Relaxed structures: I4/mmm MoSi2(001) on R-3m BaSiF6(10-10)

5 cells of MoSi2(001) on 1 of BaSiF6(10-10), with [2-10] along [0001]; the film is strained by −0.3% and −3.0% in the plane and +0.9% along its normal. The learned potential PET-MAD placed the film on the substrate, for up to three pairs of terminations. DFT then relaxed up to 6 Å on each side of the interface, with the rest of the substrate held and the rest of the film rigid, and the same atoms of each slab alone.

The interface (9 Ba, 54 F, 15 Mo and 39 Si atoms), relaxed in r2SCAN+rVV10:
117
Lattice="6.9385 0 0 0 7.1311 0 0 0 44.8" pbc="T T F"
F 4.619 7.128 6.657
F 6.694 1.175 7.314
F 6.703 5.965 7.316
Si 5.69 0.002 7.95
Ba 2.178 0.002 8.131
F 4.68 1.203 8.678
F 4.688 5.926 8.68
F 0.153 3.567 8.78
F 2.195 2.389 9.316
F 2.198 4.743 9.315
F 6.655 0.005 9.395
Si 1.205 3.567 10.06
Ba 4.721 3.567 10.095
F 2.455 0 10.817
F 0.265 2.373 10.818
F 0.264 4.763 10.817
F 2.275 3.567 11.378
F 4.457 1.182 11.494
F 4.459 5.947 11.495
Si 3.466 0 12.189
Ba 6.924 0.003 12.157
F 2.47 1.187 12.872
F 4.782 3.566 12.874
F 2.47 5.944 12.872
F 4.469 0 13.557
F 6.782 2.378 13.559
F 6.782 4.753 13.559
Ba 2.313 3.566 14.245
Si 5.782 3.566 14.245
F 0.157 0 14.932
F 4.782 2.378 14.93
F 4.782 4.753 14.93
F 2.156 1.187 15.618
F 6.782 3.566 15.616
F 2.156 5.944 15.618
Si 1.156 0 16.303
Ba 4.626 0 16.303
F 0.157 1.187 16.989
F 2.47 3.566 16.991
F 0.157 5.944 16.989
F 2.156 0 17.675
F 4.469 2.378 17.676
F 4.469 4.753 17.676
Ba 0 3.566 18.362
Si 3.469 3.566 18.362
F 4.783 0 19.049
F 2.47 2.378 19.048
F 2.47 4.753 19.048
F 6.782 1.187 19.735
F 4.469 3.566 19.733
F 6.782 5.944 19.735
Ba 2.311 0 20.383
Si 5.787 7.13 20.423
F 4.799 1.192 21.102
F 4.793 5.937 21.094
F 0.088 3.585 21.226
F 2.097 2.382 21.75
F 2.099 4.769 21.799
F 6.794 7.124 21.786
Si 1.166 3.558 22.545
Ba 4.596 3.568 22.489
F 2.751 0.048 22.997
F 0.181 2.36 23.25
F 0.184 4.729 23.297
F 2.237 3.526 23.811
F 4.69 5.99 23.9
F 4.667 1.204 23.97
Si 3.569 0.007 24.45
Ba 0.187 7.124 24.59
F 2.593 5.926 25.017
F 2.571 1.149 25.109
F 4.498 7.11 26.002
Si 0.159 1.486 27.769
Si 5.69 4.277 27.79
Si 1.496 5.773 27.84
Si 4.308 0.015 27.876
Si 2.903 2.908 27.851
Mo 2.225 0.772 29.041
Mo 5.005 2.158 29.03
Mo 3.585 5.035 29.021
Mo 6.379 6.432 29.047
Mo 0.83 3.605 29.095
Si 0.136 1.458 30.332
Si 5.682 4.31 30.337
Si 4.299 0.033 30.38
Si 2.915 2.888 30.354
Si 1.525 5.75 30.351
Si 2.213 0.752 31.671
Si 4.998 2.176 31.668
Si 0.826 3.598 31.667
Si 3.604 5.025 31.671
Si 6.38 6.452 31.67
Mo 4.298 0.035 32.969
Mo 0.135 1.462 32.969
Mo 2.911 2.888 32.969
Mo 5.686 4.314 32.969
Mo 1.523 5.74 32.969
Si 2.216 0.748 34.254
Si 4.992 2.174 34.254
Si 0.829 3.6 34.254
Si 3.604 5.027 34.254
Si 6.38 6.453 34.254
Si 4.303 0.036 35.568
Si 0.14 1.462 35.568
Si 2.916 2.888 35.568
Si 5.691 4.314 35.568
Si 1.528 5.741 35.568
Mo 2.222 0.75 36.82
Mo 4.997 2.176 36.82
Mo 0.834 3.603 36.82
Mo 3.61 5.029 36.82
Mo 6.385 6.455 36.82
Si 4.305 0.036 38.094
Si 0.142 1.463 38.094
Si 2.917 2.889 38.094
Si 5.692 4.315 38.094
Si 1.529 5.741 38.094

The strained slab of I4/mmm MoSi2(001) alone (15 Mo and 30 Si atoms), relaxed in r2SCAN+rVV10:
45
Lattice="6.9385 0 0 0 7.1311 0 0 0 24" pbc="T T F"
Si 4.349 0.025 6.87
Si 0.186 1.452 6.87
Si 2.962 2.878 6.87
Si 5.737 4.304 6.871
Si 1.574 5.73 6.87
Mo 2.268 0.739 8.085
Mo 5.043 2.165 8.085
Mo 0.88 3.591 8.085
Mo 3.655 5.017 8.085
Mo 6.431 6.443 8.085
Si 4.349 0.025 9.384
Si 0.186 1.452 9.384
Si 2.961 2.878 9.384
Si 5.737 4.304 9.384
Si 1.574 5.73 9.384
Si 2.266 0.739 10.702
Si 5.041 2.165 10.702
Si 0.878 3.591 10.702
Si 3.654 5.017 10.702
Si 6.429 6.443 10.702
Mo 4.348 0.026 12.002
Mo 0.184 1.452 12.002
Mo 2.96 2.878 12.002
Mo 5.735 4.304 12.002
Mo 1.572 5.731 12.002
Si 2.265 0.738 13.287
Si 5.041 2.164 13.287
Si 0.878 3.591 13.287
Si 3.653 5.017 13.287
Si 6.429 6.443 13.287
Si 4.352 0.026 14.601
Si 0.189 1.452 14.601
Si 2.965 2.878 14.601
Si 5.74 4.305 14.601
Si 1.577 5.731 14.601
Mo 2.271 0.741 15.853
Mo 5.046 2.167 15.853
Mo 0.883 3.593 15.853
Mo 3.659 5.019 15.853
Mo 6.434 6.445 15.853
Si 4.354 0.026 17.127
Si 0.191 1.453 17.127
Si 2.966 2.879 17.127
Si 5.741 4.305 17.127
Si 1.578 5.731 17.127
